Relaxed surfaces of CaRuPF (P4/nmm)

Miller indices refer to the conventional cell with roughly a = 4.0 Å, c = 8.1 Å. A slab's termination, or an adsorbate's site, needn't be the most stable one. Unless it was free, the lattice is the bulk crystal's, which may come from another functional.

A (001) slab (4 Ca, 4 F, 4 P and 4 Ru atoms), relaxed in RPBE with the first 9 atoms held:
16
Lattice="5.7048 0 0 0 5.7048 0 0 0 23.2436" pbc="T T F"
Ca 4.279 0 6.763
F 2.878 1.401 7.615
F 5.679 1.401 7.615
F 2.878 4.304 7.615
F 5.679 4.304 7.615
Ca 1.426 0 8.877
Ca 4.279 2.852 8.877
P 4.279 0 10.488
P 1.426 2.852 10.488
Ru 2.862 1.417 11.67
Ru 5.695 1.417 11.67
Ru 2.862 4.288 11.67
Ru 5.695 4.288 11.67
P 1.426 0 12.9
P 4.279 2.852 12.9
Ca 1.426 2.852 13.928

A (001) slab with CO added as an adsorbate (1 C, 4 Ca, 4 F, 1 O, 4 P and 4 Ru atoms), relaxed in RPBE with the first 9 atoms held:
18
Lattice="5.7048 0 0 0 5.7048 0 0 0 23.2436" pbc="T T F"
Ca 4.279 0 6.763
F 2.878 1.401 7.615
F 5.679 1.401 7.615
F 2.878 4.304 7.615
F 5.679 4.304 7.615
Ca 1.426 0 8.877
Ca 4.279 2.852 8.877
P 4.279 0 10.488
P 1.426 2.852 10.488
Ru 0.005 1.415 11.674
Ru 2.843 1.412 11.67
Ru 0.005 4.29 11.674
Ru 2.843 4.293 11.67
P 4.273 2.852 12.783
P 1.423 0 12.916
Ca 1.504 2.853 14.196
C 4.019 2.853 14.964
O 5.066 2.853 15.572

A (001) slab with CO added as an adsorbate (1 C, 4 Ca, 4 F, 1 O, 4 P and 4 Ru atoms), relaxed in RPBE with the first 9 atoms held:
18
Lattice="5.7048 0 0 0 5.7048 0 0 0 23.2436" pbc="T T F"
Ca 1.426 2.852 6.794
P 1.426 0 7.835
P 4.279 2.852 7.835
Ru 0 1.426 9.064
Ru 2.852 1.426 9.064
Ru 0 4.279 9.064
Ru 2.852 4.279 9.064
P 4.279 0 10.256
P 1.426 2.852 10.256
Ca 1.426 0 11.994
Ca 4.277 2.852 11.995
F 2.896 1.382 13.188
F 5.66 1.382 13.185
F 2.896 4.323 13.188
F 5.66 4.323 13.185
Ca 4.279 0 14.181
C 4.276 0 16.901
O 4.274 0 18.054

A (001) slab with CO added as an adsorbate (1 C, 4 Ca, 4 F, 1 O, 4 P and 4 Ru atoms), relaxed in RPBE with the first 9 atoms held:
18
Lattice="5.7048 0 0 0 5.7048 0 0 0 23.2436" pbc="T T F"
Ca 4.279 0 6.763
F 2.878 1.401 7.615
F 5.679 1.401 7.615
F 2.878 4.304 7.615
F 5.679 4.304 7.615
Ca 1.426 0 8.877
Ca 4.279 2.852 8.877
P 4.279 0 10.488
P 1.426 2.852 10.488
Ru 2.86 1.419 11.661
Ru 5.697 1.42 11.668
Ru 2.859 4.286 11.669
Ru 5.696 4.288 11.668
P 1.427 0.003 12.872
P 4.275 2.852 12.874
Ca 1.439 2.837 13.987
C 2.778 1.441 15.765
O 3.44 0.761 16.416

A (102) slab (8 Ca, 8 F, 8 P and 8 Ru atoms), relaxed in r2SCAN:
32
Lattice="3.9725 0 0 0 11.2827 0 0 0 24.8921" pbc="T T F"
Ru 0.993 9.282 7.541
F 0.993 3.423 7.594
P 0.993 7.051 8.06
P 2.979 10.087 8.211
Ca 0.993 1.234 8.283
Ca 2.979 4.396 8.465
Ru 2.979 7.865 8.897
F 2.979 2.099 8.963
Ru 0.993 6.375 10.261
F 0.993 0.732 10.448
Ca 0.993 9.695 10.845
P 0.993 4.133 10.911
P 2.979 7.218 11.112
Ca 2.979 1.624 11.363
Ru 2.979 4.981 11.724
F 2.979 10.609 11.738
Ru 0.993 3.598 13.168
F 0.993 9.253 13.154
Ca 0.993 6.954 13.529
P 0.993 1.36 13.78
P 2.979 4.445 13.981
Ca 2.979 10.166 14.047
F 2.979 7.846 14.444
Ru 2.979 2.204 14.631
F 0.993 6.48 15.929
Ru 0.993 0.713 15.995
Ca 0.993 4.183 16.427
Ca 2.979 7.344 16.609
P 0.993 9.774 16.681
P 2.979 1.528 16.832
F 2.979 5.155 17.298
Ru 2.979 10.58 17.351

A (101) slab (6 Ca, 6 F, 6 P and 6 Ru atoms), relaxed in r2SCAN:
24
Lattice="3.9725 0 0 0 8.9419 0 0 0 24.9743" pbc="T T F"
P 0.993 5.715 7.525
Ru 2.979 6.613 8.04
F 0.993 2.21 8.129
Ca 2.979 3.331 8.634
Ca 0.993 0.232 9.317
F 2.979 1.317 9.8
Ru 0.993 5.818 9.798
P 2.979 6.906 10.323
P 0.993 3.884 11.088
F 0.993 0.498 11.608
Ru 2.979 4.961 11.585
Ca 2.979 1.633 12.163
Ca 0.993 7.426 12.812
Ru 0.993 4.099 13.39
F 2.979 8.562 13.366
P 2.979 5.176 13.887
P 0.993 2.154 14.651
Ru 2.979 3.241 15.176
F 0.993 7.742 15.174
Ca 2.979 8.827 15.657
Ca 0.993 5.728 16.34
F 2.979 6.849 16.846
Ru 0.993 2.446 16.935
P 2.979 3.344 17.449

A (001) slab (8 Ca, 8 F, 8 P and 8 Ru atoms), relaxed in r2SCAN with the first 14 atoms held:
32
Lattice="5.618 0 0 0 5.618 0 0 0 31.0419" pbc="T T F"
Ru 0 1.405 12.76
Ru 2.809 1.405 12.76
Ru 0 4.214 12.76
Ru 2.809 4.214 12.76
P 1.405 0 13.949
P 4.214 2.809 13.949
Ca 4.214 0 15.521
Ca 1.405 2.809 15.521
F 0 1.405 16.766
F 2.809 1.405 16.766
F 0 4.214 16.766
F 2.809 4.214 16.766
Ca 1.405 0 18.01
Ca 4.214 2.809 18.01
Ca 4.214 0 7.932
F 2.827 1.386 8.754
F 5.6 1.386 8.754
F 2.827 4.232 8.754
F 5.6 4.232 8.754
Ca 1.405 0 9.965
Ca 4.214 2.809 9.965
P 4.214 0 11.569
P 1.405 2.809 11.582
P 4.214 0 19.587
P 1.405 2.809 19.6
Ru 2.821 1.393 20.765
Ru 5.606 1.393 20.765
Ru 2.821 4.225 20.765
Ru 5.606 4.225 20.765
P 1.405 0 21.992
P 4.214 2.809 21.992
Ca 1.405 2.809 23.031

A (112) slab (10 Ca, 10 F, 10 P and 10 Ru atoms), relaxed in r2SCAN:
40
Lattice="5.618 0 0 0 9.7846 0 0 0 25.1534" pbc="T T F"
P 0 8.149 7.558
Ca 2.809 3.399 7.823
F 1.49 1.622 7.987
F 4.128 1.622 7.987
Ru 1.487 6.56 8.036
Ru 4.131 6.56 8.036
P 0 4.799 8.393
Ca 2.809 9.584 8.423
Ca 0 1.826 9.683
P 2.809 6.759 9.904
F 1.395 0.039 10.271
F 4.223 0.039 10.271
Ru 1.393 4.935 10.26
Ru 4.225 4.935 10.26
Ca 0 7.987 10.714
P 2.809 3.17 10.761
Ca 2.809 0.254 12.134
P 0 5.104 12.103
Ru 1.404 3.333 12.577
Ru 4.215 3.333 12.577
F 1.391 8.225 12.577
F 4.227 8.225 12.577
Ca 2.809 6.413 13.019
P 0 1.562 13.05
P 2.809 3.496 14.393
Ca 0 8.464 14.44
Ru 1.393 1.732 14.894
Ru 4.225 1.732 14.894
F 1.395 6.627 14.882
F 4.223 6.627 14.882
P 2.809 9.692 15.249
Ca 0 4.84 15.471
Ca 2.809 6.867 16.73
P 0 1.868 16.761
Ru 1.487 0.106 17.117
Ru 4.131 0.106 17.117
F 1.49 5.045 17.167
F 4.128 5.045 17.167
Ca 2.809 3.267 17.33
P 0 8.302 17.596

A (203) slab (14 Ca, 14 F, 14 P and 14 Ru atoms), relaxed in r2SCAN:
56
Lattice="3.9725 0 0 0 19.9683 0 0 0 26.1761" pbc="T T F"
F 0.993 1.328 7.658
P 0.993 4.897 7.663
Ru 2.979 5.7 8.322
Ru 0.993 15.947 8.296
Ca 2.979 2.406 8.396
Ca 0.993 19.231 8.634
P 2.979 16.833 8.869
F 0.993 10.164 9.134
P 0.993 13.804 9.106
F 2.979 0.214 9.199
Ca 2.979 11.189 9.823
Ru 2.979 14.72 9.828
Ru 0.993 4.613 9.92
Ca 0.993 8.012 9.982
P 2.979 5.594 10.623
F 2.979 8.999 10.637
F 0.993 19.045 10.846
P 0.993 2.493 10.874
Ru 0.993 13.428 11.378
Ca 0.993 16.8 11.534
Ca 2.979 0.091 11.63
Ru 2.979 3.469 11.558
P 2.979 14.386 12.109
F 0.993 7.857 12.285
P 0.993 11.294 12.311
F 2.979 17.83 12.301
Ca 2.979 8.869 13.024
Ru 2.979 12.248 12.999
Ru 0.993 2.294 13.177
Ca 0.993 5.672 13.152
P 2.979 3.247 13.865
F 2.979 6.684 13.891
F 0.993 16.68 13.875
P 0.993 0.156 14.067
Ca 0.993 14.45 14.546
Ru 0.993 11.073 14.618
Ca 2.979 17.71 14.642
Ru 2.979 1.114 14.798
P 2.979 12.049 15.302
F 2.979 15.464 15.33
F 0.993 5.543 15.539
P 0.993 8.948 15.554
Ca 2.979 6.53 16.194
Ru 2.979 9.929 16.256
Ru 0.993 19.79 16.348
Ca 0.993 3.352 16.353
F 2.979 4.378 17.042
F 0.993 14.328 16.977
P 2.979 0.737 17.07
P 0.993 17.677 17.307
Ca 2.979 15.279 17.542
Ca 0.993 12.136 17.78
Ru 0.993 8.842 17.854
Ru 2.979 18.563 17.88
P 2.979 9.645 18.513
F 2.979 13.213 18.518

A (205) slab (18 Ca, 18 F, 18 P and 18 Ru atoms), relaxed in r2SCAN with the first 30 atoms held:
72
Lattice="3.9725 0 0 0 25.5192 0 0 0 26.867" pbc="T T F"
F 0.993 8.317 11.251
F 2.979 21.077 11.251
Ca 0.993 5.99 11.53
P 2.979 3.457 11.553
Ru 2.979 1.165 11.875
Ru 0.993 13.924 11.875
Ca 2.979 9.099 12.22
P 0.993 11.631 12.196
F 2.979 6.771 12.498
F 0.993 19.531 12.498
P 2.979 14.671 12.8
Ca 0.993 17.204 12.777
Ru 2.979 12.378 13.122
Ru 0.993 25.138 13.122
P 0.993 22.845 13.443
Ca 2.979 20.312 13.467
F 0.993 5.225 13.745
F 2.979 17.985 13.745
P 2.979 0.365 14.047
Ca 0.993 2.898 14.024
Ru 0.993 10.832 14.369
Ru 2.979 23.592 14.369
Ca 2.979 6.007 14.714
P 0.993 8.539 14.69
F 2.979 3.679 14.992
F 0.993 16.439 14.992
P 2.979 11.579 15.295
Ca 0.993 14.112 15.271
Ru 2.979 9.286 15.616
Ru 0.993 22.046 15.616
F 0.993 0.39 7.543
Ca 0.993 23.83 8.134
Ru 0.993 5.934 8.209
P 0.993 3.676 8.505
Ca 2.979 1.298 8.565
F 0.993 11.347 8.794
F 2.979 24.255 8.8
P 2.979 6.687 8.957
Ca 0.993 9.082 9.168
Ru 2.979 4.4 9.44
Ru 0.993 17.088 9.43
Ca 2.979 12.217 9.787
P 0.993 14.822 9.75
F 0.993 22.442 9.849
F 2.979 9.873 9.956
P 2.979 17.837 10.206
Ca 0.993 20.169 10.41
Ru 0.993 2.737 10.619
Ru 2.979 15.555 10.666
P 0.993 0.405 10.935
Ca 2.979 23.415 11.181
P 0.993 19.766 15.948
Ca 2.979 17.247 15.983
F 2.979 14.887 16.197
F 0.993 2.156 16.298
P 2.979 22.774 16.546
Ca 0.993 25.316 16.515
Ru 0.993 7.654 16.823
Ru 2.979 20.471 16.885
Ca 2.979 2.958 17.092
P 0.993 5.375 17.298
F 2.979 0.696 17.463
F 0.993 13.33 17.52
P 2.979 8.386 17.737
Ca 0.993 10.985 17.705
Ru 2.979 6.118 18.044
Ru 0.993 18.774 18.04
Ca 2.979 14.119 18.294
P 0.993 16.508 18.537
F 2.979 11.859 18.687
P 2.979 19.471 18.927
Ru 2.979 17.249 19.302

A (205) slab (18 Ca, 18 F, 18 P and 18 Ru atoms), relaxed in r2SCAN:
72
Lattice="3.9725 0 0 0 25.5192 0 0 0 26.2435" pbc="T T F"
Ru 0.993 23.274 7.609
P 0.993 20.99 7.907
F 2.979 16.478 8.052
F 0.993 3.126 8.201
Ca 2.979 18.595 8.204
P 2.979 24.023 8.336
Ca 0.993 0.888 8.679
Ru 0.993 8.935 8.732
Ru 2.979 21.765 8.843
P 0.993 6.664 9.026
Ca 2.979 4.009 9.162
F 0.993 14.316 9.286
F 2.979 1.679 9.44
P 2.979 9.671 9.471
Ca 0.993 12.12 9.766
Ru 2.979 7.393 9.939
Ca 2.979 15.335 9.931
Ru 0.993 20.182 10.077
P 0.993 17.88 10.396
F 2.979 12.91 10.523
F 0.993 0.166 10.783
P 2.979 20.92 11.001
Ca 0.993 23.354 10.995
Ru 0.993 5.777 11.152
Ru 2.979 18.619 11.331
P 0.993 3.484 11.578
Ca 2.979 0.964 11.783
F 0.993 11.389 11.87
Ca 0.993 9.033 12.042
F 2.979 24.165 11.952
P 2.979 6.532 12.08
Ru 2.979 4.244 12.472
Ru 0.993 17.03 12.522
Ca 2.979 12.191 12.832
P 0.993 14.735 12.764
F 2.979 9.845 13.005
F 0.993 22.641 13.239
Ca 0.993 20.296 13.412
P 2.979 17.752 13.479
Ru 2.979 15.456 13.721
Ru 0.993 2.723 13.772
P 0.993 0.436 14.163
Ca 2.979 23.454 14.201
F 0.993 8.321 14.291
F 2.979 21.097 14.374
Ca 0.993 6.003 14.46
P 2.979 3.483 14.665
Ru 0.993 13.867 14.913
Ru 2.979 1.191 15.091
Ca 2.979 9.132 15.248
P 0.993 11.567 15.243
F 2.979 6.801 15.46
F 0.993 19.576 15.721
P 2.979 14.607 15.848
Ru 2.979 12.305 16.167
Ca 0.993 17.152 16.312
Ru 0.993 25.094 16.304
Ca 2.979 20.366 16.477
F 0.993 5.288 16.803
P 0.993 22.815 16.773
F 2.979 18.17 16.957
Ca 0.993 2.958 17.081
P 2.979 0.303 17.217
Ru 0.993 10.721 17.4
Ru 2.979 23.551 17.511
Ca 2.979 6.079 17.564
P 0.993 8.463 17.908
F 2.979 3.841 18.043
Ca 0.993 13.891 18.04
F 0.993 16.008 18.192
P 2.979 11.496 18.337
Ru 2.979 9.213 18.634

A (214) slab (16 Ca, 16 F, 16 P and 16 Ru atoms), relaxed in r2SCAN:
64
Lattice="8.8829 0 0 3.5532 10.7086 0 0 0 24.9877" pbc="T T F"
Ru 2.265 4.39 7.57
F 4.006 9.908 7.569
P 4.009 3.034 7.702
P 3.159 6.448 8.013
Ca 5.64 8.333 7.956
Ca 1.486 1.191 8.16
F 6.607 10.328 8.205
Ru 4.932 4.989 8.301
P 9.254 4.216 8.733
F 5.974 0.275 8.893
Ru 7.437 5.55 8.854
Ca 11.18 9.483 9.074
P 8.4 7.611 9.345
Ca 6.627 2.393 9.405
Ru 10.202 6.189 9.442
F 8.511 0.953 9.477
F 2.283 1.425 10.235
Ru 3.98 6.776 10.158
Ca 7.687 10.603 10.211
P 5.753 5.261 10.407
Ca 3.143 3.577 10.677
P 4.878 8.837 10.737
Ru 6.659 7.352 10.842
F 4.899 2.005 10.87
F 7.566 2.607 11.493
Ru 9.312 7.963 11.465
P 2.183 6.47 11.575
Ca 0.469 1.089 11.701
Ca 8.433 4.731 11.961
P 10.208 10.013 12.044
F 1.334 3.217 12.1
Ru 3.096 8.538 12.161
Ru 5.787 9.147 12.826
F 3.995 3.759 12.888
P 7.558 7.672 12.944
Ca 5.779 2.244 13.027
Ca 4.861 5.887 13.286
P 3.146 0.505 13.412
F 6.646 4.368 13.495
Ru 8.454 9.721 13.522
F 9.314 4.97 14.118
Ru 11.107 10.332 14.146
Ca 2.187 3.399 14.311
P 4.005 8.847 14.251
P 8.46 1.714 14.581
Ru 1.35 0.2 14.83
F 3.046 5.551 14.753
Ca 10.079 7.081 14.777
Ru 4.01 0.787 15.545
F 5.702 6.022 15.511
Ca 7.586 4.582 15.583
P 9.365 10.073 15.642
Ca 6.586 8.201 15.914
Ru 6.776 1.426 16.134
F 8.238 6.701 16.095
P 4.959 2.76 16.255
Ru 9.281 1.986 16.687
Ca 3.844 5.785 16.828
F 11.159 7.357 16.783
P 2.171 0.527 16.974
Ca 3.243 9.351 17.031
P 1.321 3.942 17.286
Ru 3.065 2.585 17.418
F 4.877 7.776 17.419

A (104) slab (12 Ca, 12 F, 12 P and 12 Ru atoms), relaxed in r2SCAN:
48
Lattice="3.9725 0 0 0 17.7953 0 0 0 25.2902" pbc="T T F"
P 0.993 9.544 7.632
F 0.993 2.751 7.742
Ru 0.993 11.799 7.807
Ca 0.993 0.601 7.944
F 2.979 0.915 8.668
Ru 2.979 10.011 8.658
P 2.979 12.319 8.757
Ca 2.979 3.471 8.893
P 0.993 5.788 9.28
Ru 0.993 8.108 9.416
F 0.993 16.775 9.43
Ca 0.993 14.452 9.588
Ru 2.979 6.291 10.338
P 2.979 8.601 10.47
F 2.979 15.159 10.506
Ca 2.979 17.448 10.887
P 0.993 2.139 11.11
Ca 0.993 11.038 11.059
Ru 0.993 4.483 11.223
F 0.993 13.355 11.498
Ru 2.979 2.702 12.157
F 2.979 11.607 12.222
P 2.979 5.025 12.278
Ca 2.979 13.894 12.633
Ca 0.993 7.567 12.658
P 0.993 16.435 13.012
Ru 0.993 0.964 13.133
F 0.993 9.854 13.068
F 2.979 8.106 13.792
Ru 2.979 16.978 14.068
P 2.979 1.527 14.18
Ca 2.979 10.423 14.231
Ca 0.993 4.013 14.403
F 0.993 6.302 14.784
P 0.993 12.86 14.82
Ru 0.993 15.169 14.953
Ca 2.979 7.009 15.702
F 2.979 4.685 15.861
Ru 2.979 13.353 15.874
P 2.979 15.673 16.01
Ca 0.993 0.194 16.398
P 0.993 9.142 16.533
F 0.993 2.751 16.622
Ru 0.993 11.45 16.632
Ca 2.979 3.065 17.346
F 2.979 0.914 17.548
Ru 2.979 9.662 17.484
P 2.979 11.917 17.658

A (114) slab (14 Ca, 14 F, 14 P and 14 Ru atoms), relaxed in r2SCAN:
56
Lattice="5.618 0 0 0 13.7994 0 0 0 25.2004" pbc="T T F"
P 0 7.556 7.52
F 1.34 2.181 7.706
F 4.278 2.181 7.706
Ca 0 0.424 7.815
Ru 1.484 9.327 7.792
Ru 4.134 9.327 7.792
P 0 11.02 7.835
Ca 0 4.03 8.123
P 2.809 5.097 9.084
Ru 1.402 6.934 9.235
Ru 4.216 6.934 9.235
Ca 2.809 11.803 9.331
F 1.468 13.746 9.375
F 4.15 13.746 9.375
Ca 2.809 1.945 9.505
P 2.809 8.768 9.575
Ca 0 9.624 10.743
P 0 2.771 10.81
Ru 1.411 4.622 10.887
Ru 4.207 4.622 10.887
P 0 6.465 11.005
F 1.379 11.535 11.072
F 4.239 11.535 11.072
Ca 0 13.389 11.327
Ca 2.809 7.432 12.292
P 2.809 0.524 12.515
Ru 1.411 2.363 12.6
Ru 4.207 2.363 12.6
F 1.385 9.263 12.6
F 4.233 9.263 12.6
P 2.809 4.203 12.686
Ca 2.809 11.095 12.908
Ca 0 5.137 13.873
F 1.379 6.992 14.129
F 4.239 6.992 14.129
P 0 12.061 14.196
Ru 1.411 0.105 14.314
Ru 4.207 0.105 14.314
P 0 1.956 14.391
Ca 0 8.902 14.457
P 2.809 9.758 15.625
Ca 2.809 2.781 15.696
F 1.468 4.78 15.826
F 4.15 4.78 15.826
Ca 2.809 6.723 15.869
Ru 1.402 11.592 15.966
Ru 4.216 11.592 15.966
P 2.809 13.429 16.117
Ca 0 0.696 17.078
Ca 0 4.303 17.386
P 0 7.506 17.366
Ru 1.484 9.199 17.408
Ru 4.134 9.199 17.408
F 1.34 2.546 17.494
F 4.278 2.546 17.494
P 0 10.97 17.68

A (103) slab (10 Ca, 10 F, 10 P and 10 Ru atoms), relaxed in r2SCAN with the first 12 atoms held:
40
Lattice="3.9725 0 0 0 14.3599 0 0 0 26.1009" pbc="T T F"
Ca 2.979 0.456 11.867
Ru 0.993 5.293 11.942
F 2.979 12.473 11.942
P 0.993 2.981 12.063
P 2.979 5.957 12.929
Ru 2.979 3.645 13.05
Ca 0.993 8.482 13.126
F 0.993 10.825 13.05
Ca 2.979 11.519 14.083
Ru 0.993 1.996 14.159
F 2.979 9.176 14.159
P 0.993 14.044 14.28
Ru 0.993 12.036 7.577
P 0.993 9.791 7.76
P 2.979 12.708 8.404
F 0.993 2.972 8.64
Ru 2.979 10.409 8.705
Ca 0.993 0.696 8.851
F 2.979 1.427 9.695
Ca 2.979 3.788 9.652
Ru 0.993 8.622 9.71
P 0.993 6.301 9.846
P 2.979 9.244 10.705
Ru 2.979 6.944 10.834
Ca 0.993 11.751 10.882
F 0.993 14.123 10.88
P 2.979 2.672 15.161
Ca 0.993 5.185 15.151
Ru 2.979 0.324 15.274
F 0.993 7.514 15.35
Ca 2.979 8.345 16.192
Ru 0.993 12.934 16.309
F 2.979 6.022 16.552
P 0.993 10.62 16.58
P 2.979 13.578 17.306
Ru 2.979 11.305 17.423
Ca 0.993 1.583 17.45
F 0.993 4.141 17.454
Ca 2.979 4.514 18.155
F 2.979 2.391 18.554

A (213) slab (14 Ca, 14 F, 14 P and 14 Ru atoms), relaxed in r2SCAN:
56
Lattice="8.8829 0 0 -1.7766 9.6219 0 0 0 24.7347" pbc="T T F"
F 3.96 9.134 7.619
Ru 5.002 4.342 7.678
P 3.188 5.718 7.662
Ca 5.615 7.556 7.797
P 0.307 3.329 8.233
Ru 7.446 4.683 8.345
F 6.554 9.504 8.301
Ca 6.704 1.438 8.463
Ru 1.344 5.182 8.926
Ca 2.262 8.505 9.035
F 2.39 0.411 9.072
P -0.474 6.671 9.055
F 4.914 0.915 9.802
Ca 3.092 2.429 9.825
P 5.741 4.147 9.796
Ru 3.968 5.676 9.778
Ca -1.231 9.47 10.301
Ru 6.655 6.176 10.513
F 7.6 1.346 10.56
P 4.865 7.643 10.632
P 2.174 5.166 11.139
F 1.333 1.851 11.229
Ru 0.43 6.659 11.217
Ca -0.431 3.397 11.336
Ca 5.785 0.813 11.968
F 3.973 2.322 11.987
Ru 3.092 7.117 12.002
P 1.327 8.607 12.099
P 7.556 6.155 12.635
F 6.686 2.817 12.747
Ru 5.791 7.644 12.733
Ca 4.875 4.326 12.767
Ca 2.208 1.742 13.399
F 0.444 3.288 13.506
Ru -0.43 8.102 13.518
P 6.709 9.595 13.596
P 4.018 7.118 14.103
F 3.059 3.793 14.175
Ru 2.228 8.586 14.222
Ca 1.231 5.291 14.434
P 4.919 0.993 14.938
Ca 7.567 2.71 14.91
F 5.746 4.224 14.933
Ru 4.915 9.085 14.957
F -0.613 4.728 15.663
Ca 6.621 6.256 15.699
P 0.474 8.09 15.68
Ru -1.344 9.579 15.809
Ca 3.956 3.701 16.272
Ru 3.213 0.456 16.389
F 2.329 5.257 16.434
P 1.469 1.81 16.502
Ca 3.267 7.206 16.938
Ru 5.657 0.797 17.057
F 4.923 5.627 17.116
P 5.695 9.043 17.073
